Relaxed structures: amorphous Ge40Se39Te21

A learned potential made each cell by melting and quenching, and DFT then relaxed it at 0 K.

A cell of the glass, with its volume free (Ge40Se39Te21), relaxed in r2SCAN+rVV10:
100
Lattice="14.4832 0 0 0 14.4832 0 0 0 14.4832" pbc="T T T"
Ge 13.403 3.045 0.13
Ge 13.126 8.943 0.226
Ge 6.015 3.286 0.326
Se 6.831 10.471 0.512
Se 3.751 13.184 0.453
Se 7.541 14.247 0.481
Se 0.912 5.028 0.637
Ge 9.256 9.78 0.597
Te 4.408 7.539 0.822
Se 0.956 9.48 1.022
Se 6.926 5.454 1.329
Ge 5.513 13.854 1.805
Se 11.338 14.1 1.839
Se 11.299 3.377 1.969
Ge 3.467 11.268 2.101
Se 3.869 3.007 2.385
Ge 0.508 5.564 2.905
Te 7.971 1.97 2.957
Se 12.987 6.882 2.975
Te 10.004 10.31 2.971
Se 14.47 1.599 3.079
Ge 12.084 1.42 3.21
Ge 5.408 1.363 3.287
Ge 7.627 4.504 3.347
Ge 9.285 12.919 3.289
Te 1.793 12.968 3.428
Se 5.736 12.115 3.475
Se 2.554 6.546 3.613
Ge 11.593 5.063 3.694
Ge 3.59 4.479 4.278
Se 9.428 5.853 4.275
Ge 0.191 3.602 4.37
Se 13.638 10.224 4.449
Se 2.991 9.659 5.026
Ge 1.177 11.197 5.171
Se 10.821 12.841 5.234
Te 5.932 5.025 5.31
Ge 11.37 0.627 5.439
Ge 4.288 12.887 5.431
Se 4.862 0.856 5.491
Se 12.66 4.042 5.568
Se 2.05 3.439 5.821
Te 10.846 8.318 6.126
Te 6.757 9.522 6.099
Te 9.587 2.243 6.409
Se 13.518 0.559 6.536
Ge 13.233 9.115 6.498
Ge 7.957 13.796 6.93
Se 0.318 7.34 6.951
Ge 2.443 8.451 7.001
Se 3.935 6.645 7.341
Te 6.087 11.868 7.549
Ge 0.881 11.459 7.661
Ge 6.038 7.844 7.939
Te 8.105 6.19 8.198
Se 13.129 10.786 8.204
Te 6.097 0.6 8.495
Se 2.142 0.851 8.492
Ge 12.709 1.356 8.616
Ge 9.963 8.032 8.564
Ge 10.264 1.341 8.72
Se 2.477 10.067 8.772
Te 9.646 13.355 9.061
Se 13.724 3.397 9.247
Ge 1.064 13.367 9.187
Te 8.945 10.086 9.719
Se 2.8 4.2 9.852
Ge 1.262 2.468 10.015
Se 6.42 3.994 10.135
Se 13.329 13.904 10.074
Se 9.773 3.081 10.213
Te 11.768 6.935 10.154
Te 5.141 8.584 10.228
Ge 14.176 8.653 10.427
Ge 6.752 0.319 10.983
Ge 4.506 3.347 11.313
Se 1.921 12.595 11.273
Ge 7.406 8.088 11.51
Se 6.695 12.423 11.488
Ge 8.768 1.623 11.804
Ge 10.824 9.019 11.85
Ge 6.917 5.391 12.107
Te 1.371 7.023 12.121
Ge 0.309 14.116 12.116
Te 4.538 0.953 12.237
Se 1.013 1.892 12.329
Se 10.428 14.462 12.332
Se 13.234 9.949 12.359
Se 3.839 10.236 12.788
Te 12.269 4.748 12.917
Se 4.616 4.836 13.196
Ge 5.753 8.842 13.42
Se 9.968 11.5 13.545
Te 8.508 3.524 13.562
Ge 7.712 12.295 13.612
Ge 13.888 6.569 13.875
Ge 2.493 8.636 13.941
Ge 11.795 0.894 14.136
Te 9.917 7.485 14.172
Te 13.608 13.41 14.217

A cell of the glass, with its volume free (Ge40Se39Te21), relaxed in r2SCAN+rVV10:
100
Lattice="14.4318 0 0 0 14.4318 0 0 0 14.4318" pbc="T T T"
Se 10.43 7.433 0.234
Te 7.051 12.861 0.151
Ge 2.352 3.486 0.551
Ge 7.154 10.305 0.608
Te 10.906 11.234 0.648
Se 0.784 11.893 0.729
Te 2.063 6.276 0.809
Se 11.947 3.259 1.185
Ge 1.262 9.595 1.333
Ge 9.805 13.702 1.328
Ge 2.638 13.19 1.366
Se 5.843 6.193 1.586
Ge 5.713 3.741 1.71
Ge 9.672 3.823 1.66
Ge 3.702 9.863 1.984
Ge 14.198 4.204 2.059
Se 12.255 14.312 2.518
Se 1.49 0.334 2.741
Se 4.293 12.082 2.674
Se 7.678 9.617 2.811
Se 3.321 3.804 2.949
Ge 9.838 10.632 3.009
Te 8.658 1.845 3.057
Se 9.351 5.652 3.139
Se 13.344 6.273 3.243
Ge 11.893 2.18 3.562
Se 4.516 8.295 3.667
Ge 1.323 6.91 3.866
Te 11.382 8.806 3.891
Ge 3.084 1.6 3.952
Te 0.518 9.571 3.992
Se 14.247 2.825 4.089
Te 5.366 0.445 4.327
Se 9.363 12.608 4.298
Ge 8.521 3.981 4.617
Ge 11.573 13.504 4.662
Se 6.235 4.397 5.095
Ge 13.053 4.883 5.439
Se 13.174 12.019 5.508
Se 2.237 10.941 5.603
Ge 4.227 9.528 5.677
Se 2.034 1.745 6.125
Ge 5.913 2.246 6.119
Se 7.96 7.448 6.148
Te 6.161 11.23 6.12
Ge 3.394 5.621 6.222
Se 0.789 6.063 6.21
Ge 12.222 9.469 6.35
Te 11.687 0.806 6.556
Se 9.802 3.943 6.61
Se 11.95 6.979 7.084
Ge 9.736 6.254 7.253
Ge 7.888 9.586 7.257
Te 7.756 1.05 7.514
Ge 3.846 2.378 7.481
Te 3.956 7.876 7.645
Te 10.226 10.541 7.813
Ge 12.584 12.931 7.819
Ge 2.128 10.739 8.241
Se 3.335 4.507 8.448
Te 0.96 13.322 8.417
Ge 1.138 6.489 8.753
Te 14.293 9.231 8.821
Se 13.712 4.864 9.158
Se 4.366 1.043 9.358
Te 6.525 4.824 9.423
Se 6.792 9.601 9.41
Ge 6.511 2.095 9.594
Ge 8.929 5.94 9.563
Se 9.777 13.565 9.702
Te 12.782 1.578 10.222
Ge 8.389 8.216 10.455
Ge 9.457 1.316 10.828
Ge 14.3 3.53 11.001
Ge 0.888 12.992 11.013
Se 2.075 2.658 11.241
Se 10.621 5.429 11.178
Ge 1.003 9.088 11.184
Se 2.331 7.047 11.427
Se 10.113 9.636 11.475
Te 2.628 11.098 11.618
Se 7.097 1.249 11.667
Se 13.117 12.319 11.749
Ge 9.637 12.342 11.79
Te 6.963 11.861 11.973
Ge 12.688 0.153 12.39
Ge 1.623 0.584 12.406
Te 7.195 7.382 12.622
Se 13.799 8.57 12.859
Se 13.639 4.667 13.02
Ge 9.333 5.97 13.124
Ge 0.639 6.567 13.072
Te 10.38 0.698 13.412
Te 3.794 14.33 13.699
Se 4.602 3.573 13.82
Ge 9.166 9.343 13.761
Ge 4.594 6.115 13.924
Se 14.287 0.921 13.955
Se 8.488 3.943 14.047
Se 5.019 9.434 14.413

A cell of the glass, with its volume free (Ge40Se39Te21), relaxed in r2SCAN+rVV10:
100
Lattice="14.4082 0 0 0 14.4082 0 0 0 14.4082" pbc="T T T"
Se 9.906 4.546 0.105
Te 13.566 3.671 0.324
Se 11.697 11.692 0.31
Se 10.185 0.876 0.464
Se 3.247 11.228 0.466
Ge 4.026 1.624 1.117
Te 6.683 2.672 1.093
Se 7.876 12.744 1.134
Ge 7.363 10.39 1.252
Se 0.117 9.658 1.355
Se 3.014 3.994 1.482
Se 9.249 9.035 1.651
Se 5.553 6.838 1.99
Ge 1.589 11.361 2.209
Te 0.449 13.714 2.255
Ge 6.687 4.887 2.671
Ge 0.864 4.571 3.018
Se 5.863 10.256 3.059
Se 8.952 5.373 3.206
Se 2.106 6.708 3.346
Te 4.113 0.519 3.556
Te 12.564 6.518 3.588
Se 10.502 13.24 3.587
Ge 6.407 8.075 3.883
Se 8.272 1.755 4.008
Te 12.671 10.468 3.985
Ge 8.874 7.614 4.168
Te 12.093 2.476 4.337
Se 2.467 10.687 4.316
Se 5.344 4.223 4.515
Ge 5.97 1.913 4.649
Ge 0.331 7.31 4.748
Se 14.371 13.91 4.866
Ge 8.954 14.14 5.144
Se 7.027 12.729 5.24
Ge 12.225 12.757 5.233
Ge 0.476 9.753 5.26
Ge 11.253 4.826 5.388
Ge 11.129 8.662 5.464
Te 1.763 3.493 5.587
Te 4.889 7.947 6.07
Ge 13.73 2.592 6.3
Ge 0.626 5.744 6.591
Se 8.798 6.704 6.648
Se 3.663 12.956 6.62
Ge 7.911 4.229 6.764
Se 5.95 1.697 7.013
Te 9.543 10.522 6.989
Ge 5.855 13.736 7.028
Se 9.861 14.396 7.292
Se 12.975 4.677 7.383
Ge 11.371 12.466 7.632
Te 12.676 8.059 7.696
Te 13.822 0.483 7.823
Ge 6.74 7.155 7.791
Te 0.237 10.385 7.796
Ge 5.835 10.363 7.994
Se 9.75 3.19 8.182
Te 2.17 6.903 8.245
Ge 1.97 1.325 8.428
Ge 2.577 11.766 8.439
Ge 3 4.332 8.68
Se 6.417 5.005 8.663
Ge 10.145 8.599 8.862
Te 6.795 12.992 9.348
Se 7.043 8.733 9.515
Se 3.938 10.151 9.522
Se 0.958 3.263 9.565
Se 4.984 2.056 9.941
Ge 9.688 3.848 10.363
Te 2.303 13.644 10.439
Ge 4.892 14.175 10.72
Se 9.744 6.15 10.847
Te 11.327 10.152 10.813
Se 3.736 5.376 11.036
Te 14.14 6.277 10.964
Se 11.498 2.604 11.394
Se 8.008 2.461 11.766
Se 9.259 13.133 11.813
Ge 4.241 3.162 11.892
Ge 13.072 8.587 11.902
Te 0.57 10.375 11.851
Se 12.984 14.103 12.349
Ge 1.859 5.92 12.509
Se 2.335 2.034 12.712
Ge 12.209 5.185 12.86
Se 6.578 6.018 12.942
Se 5.53 14.071 13.028
Ge 6.335 3.704 13.115
Te 6.589 10.077 13.137
Ge 9.981 2.531 13.234
Ge 8.947 6.405 13.17
Ge 7.414 12.567 13.226
Ge 11.003 13.516 13.434
Ge 9.767 8.855 13.591
Se 3.002 7.557 13.828
Ge 1.559 3.918 13.975
Ge 1.767 9.568 14.03
Ge 13.939 12.419 13.956
Te 12.24 7.723 14.243

A cell of the glass, with its volume free (Ge40Se39Te21), relaxed in r2SCAN+rVV10:
100
Lattice="14.4362 0 0 0 14.4362 0 0 0 14.4362" pbc="T T T"
Te 3.227 5.337 0.345
Se 4.448 13.611 0.423
Ge 5.028 3.411 0.602
Ge 8.691 8.508 0.832
Te 0.891 7.874 0.93
Ge 11.462 6.283 0.989
Ge 10.368 13.879 1.017
Ge 12.222 2.564 1.073
Se 6.528 7.443 1.092
Ge 8.105 10.865 1.271
Ge 14.222 11.998 1.322
Se 0.677 14.238 1.255
Ge 7.34 3.866 1.422
Te 7.683 1.257 1.805
Se 3.841 2.001 2.048
Se 10.718 4.237 2.027
Ge 13.723 6.193 2.122
Te 0.072 3.659 2.309
Se 10.334 7.894 2.396
Se 6.063 11.013 2.387
Se 9.859 11.869 2.611
Te 11.689 0.683 3.185
Ge 6.571 7.008 3.421
Te 13.385 10.891 3.512
Se 7.644 4.849 3.577
Te 3.006 11.152 3.682
Ge 2.783 13.975 3.723
Ge 9.097 0.755 3.921
Ge 4.348 3.573 3.905
Se 4.239 6.973 4.01
Te 14.385 7.186 4.469
Ge 8.579 12.784 4.525
Ge 6.758 10.966 4.698
Te 5.479 13.999 4.753
Se 2.351 2.555 4.893
Te 7.959 8.602 5.121
Ge 0.902 11.619 5.089
Ge 5.897 2.06 5.527
Se 1.044 13.911 5.524
Te 13.99 4.915 5.953
Se 11.648 9.143 6.043
Te 8.594 2.09 6.128
Te 11.272 5.122 6.119
Ge 4.684 11.674 6.06
Se 10.404 12.709 6.186
Ge 4.563 6.633 6.366
Se 6.588 5.568 6.954
Se 0.689 10.174 6.971
Ge 2.769 3.15 7.106
Ge 9.871 10.365 7.173
Se 4.391 8.832 7.264
Se 2.714 5.547 7.439
Ge 11.511 7.312 7.557
Se 4.882 2.173 7.808
Ge 6.863 8.747 7.847
Ge 9.525 0.007 8.023
Se 11.639 1.317 7.954
Te 7.034 11.573 8.015
Se 1.071 2.171 8.311
Se 3.149 12.894 8.644
Ge 9.769 4.484 8.695
Se 13.624 7.306 8.715
Ge 1.106 11.65 8.763
Se 14.08 13.481 8.845
Ge 5.427 4.47 8.959
Te 9.63 7.15 9.342
Te 10.967 10.725 9.686
Ge 5.03 11.823 9.658
Te 7.646 3.17 10.005
Ge 0.599 3.928 10.052
Ge 13.063 9.177 10.069
Ge 11.691 1.808 10.279
Te 4.74 9.381 10.478
Se 11.304 4.11 10.561
Se 0.667 10.336 10.706
Se 2.852 3.437 11.082
Se 5.786 13.433 11.234
Ge 14.33 13.927 11.241
Se 13.852 1.882 11.356
Se 2.077 7.337 11.466
Te 10.37 0.011 11.605
Ge 12.285 12.496 11.737
Se 5.671 6.129 11.857
Se 2.223 14.026 11.875
Ge 3.394 5.455 12.132
Ge 6.874 4.059 12.304
Se 12.817 8.432 12.443
Ge 10.865 6.583 12.822
Ge 0.27 7.004 13.005
Se 9.213 8.395 12.997
Se 5.535 2.236 13.059
Se 13.973 4.776 13.073
Te 4.487 9.947 13.175
Ge 5.636 12.252 13.273
Se 7.984 12.213 13.741
Se 8.653 4.375 13.876
Ge 2.211 13.245 14.096
Ge 1.292 3.369 14.298
Se 1.477 10.996 14.379
Te 12.005 11.863 14.409

A cell of the glass, with its volume free (Ge40Se39Te21), relaxed in r2SCAN+rVV10:
100
Lattice="14.4165 0 0 0 14.4165 0 0 0 14.4165" pbc="T T T"
Se 0.12 12.211 0.046
Se 13.723 5.221 0.072
Se 10.242 13.502 0.071
Se 7.97 7.121 0.286
Ge 11.766 8.014 0.335
Ge 9.844 11.226 0.701
Te 6.487 0.21 0.856
Ge 1.296 10.097 0.851
Te 5.515 3.997 1.023
Ge 13.335 0.874 1.149
Se 7.583 10.682 1.101
Ge 4.582 6.447 1.321
Ge 9.915 6.797 1.632
Se 2.893 0.102 1.906
Se 2.284 6.218 1.931
Te 9.741 4.136 2.069
Te 13.133 9.334 2.173
Ge 3.587 12.275 2.216
Ge 0.58 13.499 2.286
Ge 7.131 12.603 2.42
Se 13.617 2.774 2.672
Te 11.113 11.172 3.012
Ge 11.244 14.053 3.063
Ge 7.139 4.492 3.203
Te 5.672 7.845 3.221
Se 1.598 11.426 3.282
Se 9.346 7.926 3.741
Se 5.297 12.096 3.833
Te 2.2 3.363 3.957
Se 6.717 2.26 4.309
Te 8.79 13.359 4.333
Te 12.636 5.716 4.384
Se 1.72 8.123 4.629
Ge 10.195 4.524 4.749
Ge 12.955 1.94 4.836
Ge 3.889 7.11 4.946
Se 10.604 2.051 4.956
Te 13.17 13.76 5.008
Ge 11.233 7.686 5.204
Te 2.484 1.087 5.481
Ge 3.572 4.709 5.694
Te 12.754 9.759 5.85
Ge 5.737 3.486 6.091
Te 7.197 5.656 6.417
Te 2.254 11.784 6.461
Se 13.857 3.348 6.592
Ge 9.737 11.758 6.567
Ge 2.136 9.141 6.738
Se 7.76 10.27 6.824
Se 4.482 8.411 6.937
Se 5.429 13.633 6.938
Se 10.229 7.018 7.352
Ge 0.808 1.599 7.475
Se 2.355 5.243 7.636
Te 10.554 3.405 7.977
Te 9.374 14.054 7.995
Ge 8.967 8.84 8.25
Se 13.643 14.399 8.286
Ge 8.163 4.339 8.435
Ge 12.53 9.28 8.408
Ge 3.767 12.667 8.368
Se 13.472 7.086 8.619
Ge 6.949 14.368 8.581
Te 6.133 2.597 8.664
Ge 4.27 6.485 8.71
Ge 0.987 8.501 8.85
Se 2.141 2.131 9.417
Se 10.586 10.098 9.485
Se 14.239 10.486 9.505
Se 7.322 8.026 9.829
Se 4.865 11.289 9.962
Ge 2.796 14.334 9.993
Se 2.815 7.887 10.191
Ge 11.254 3.713 10.447
Ge 8 5.81 10.438
Ge 13.775 0.23 10.682
Te 13.814 4.237 10.658
Ge 6.119 13.206 10.652
Se 11.597 13.749 11.112
Se 1.125 13.075 11.236
Ge 10.751 1.515 11.638
Te 4.569 0.534 11.832
Te 10.204 5.709 11.787
Se 6.387 4.786 11.887
Ge 4.382 6.424 11.919
Se 8.405 1.515 12.042
Se 7.687 12.117 12.04
Ge 13.9 2.185 12.278
Se 2.809 4.696 12.768
Ge 13.12 6.985 12.79
Se 0.918 8.184 13.108
Ge 8.188 13.978 13.424
Se 10.632 9.754 13.5
Se 11.871 2.298 13.604
Ge 2.241 13.531 13.715
Se 4.736 7.838 13.856
Ge 7.888 4.706 14.022
Se 0.948 1.738 14.06
Ge 1.441 6.079 14.114
Te 3.881 11.174 14.351

A cell of the glass, with its volume free (Ge40Se39Te21), relaxed in r2SCAN+rVV10:
100
Lattice="14.3843 0 0 0 14.3843 0 0 0 14.3843" pbc="T T T"
Ge 9.136 7.805 0.269
Ge 6.367 2.257 0.502
Se 1.529 5.199 0.476
Se 11.268 12.558 0.512
Te 0.359 14.104 0.544
Se 3.35 11.861 0.815
Ge 12.022 5.36 0.885
Te 5.648 5.682 0.959
Se 9.583 5.617 1.115
Ge 8.43 13.986 1.399
Se 12.875 7.459 1.562
Ge 2.906 14.231 1.633
Ge 0.89 7.386 1.921
Te 13.255 3.307 1.986
Te 8.666 9.68 2.03
Se 14.189 10.553 2.003
Se 5.892 0.233 2.053
Se 9.636 1.553 2.31
Ge 3.552 10.029 2.538
Se 3.566 3.05 3.345
Te 5.101 6.982 3.312
Ge 1.428 10.939 3.675
Se 5.364 11.134 3.747
Ge 5.472 1.717 3.849
Ge 10.386 0.355 4.166
Se 7.022 3.482 4.18
Se 1.158 5.743 4.186
Se 12.691 14.103 4.162
Te 1.96 13.498 4.269
Se 9.033 12.708 4.432
Ge 13.75 4.07 4.461
Ge 4.951 4.654 4.498
Se 10.932 8.594 4.574
Ge 11.706 11.353 4.73
Ge 4.315 12.669 5.196
Te 11.483 4.854 5.295
Se 14.192 10.268 5.407
Se 3.1 8.427 5.606
Te 0.72 2.301 5.747
Se 8.48 5.986 5.766
Te 5.538 0.408 6.06
Ge 12.591 7.266 6.056
Ge 2.167 6.317 6.365
Ge 9.519 8.103 6.403
Ge 13.074 0.643 6.523
Te 9.894 1.402 6.521
Te 7.428 9.656 6.491
Ge 9.544 13.203 6.741
Te 4.219 4.819 7.008
Se 11.348 11.76 7.204
Se 4.526 11.643 7.395
Ge 2.931 9.907 7.47
Ge 0.729 11.016 7.489
Te 0.76 13.528 7.947
Ge 8.231 5.202 7.974
Se 6.9 3.265 8.133
Se 11.123 7.802 8.056
Se 0.652 6.163 8.282
Se 7.886 13.117 8.392
Ge 7.851 10.77 8.761
Se 10.219 4.634 9.175
Se 13.887 9.887 9.159
Ge 3.541 14.08 9.213
Se 7.287 6.936 9.288
Se 3.328 8.758 9.501
Te 2.385 2.246 9.611
Ge 1.054 8.139 9.612
Ge 12.219 14.04 9.609
Se 13.048 2.184 10.108
Ge 5.757 4.651 10.116
Se 9.578 9.906 10.156
Ge 9.05 2.636 10.26
Se 6.001 10.598 10.28
Se 5.859 0.372 10.485
Ge 9.048 6.394 11.012
Se 10.056 13.81 11.012
Ge 4.69 2.463 11.063
Te 2.774 12.688 11.471
Ge 0.636 2.327 11.646
Se 13.365 12.83 11.606
Ge 11.257 2.762 11.741
Ge 7.789 9.965 11.724
Se 3.563 5.441 11.815
Te 7.635 4.19 12.053
Te 0.467 7.999 12.225
Ge 0.904 5.07 12.325
Ge 0.86 14.292 12.325
Te 12.246 5.17 12.632
Ge 5.209 13.78 12.702
Ge 11.483 13.785 12.829
Te 7.077 7.77 12.953
Se 7.934 11.842 13.135
Se 10.749 8.97 13.304
Te 3.881 1.744 13.537
Te 2.758 8.85 13.489
Se 7.887 0.776 13.647
Se 12.003 1.533 13.675
Ge 3.483 6.297 13.97
Ge 9.707 10.865 14.366
Ge 0.966 11.421 14.359
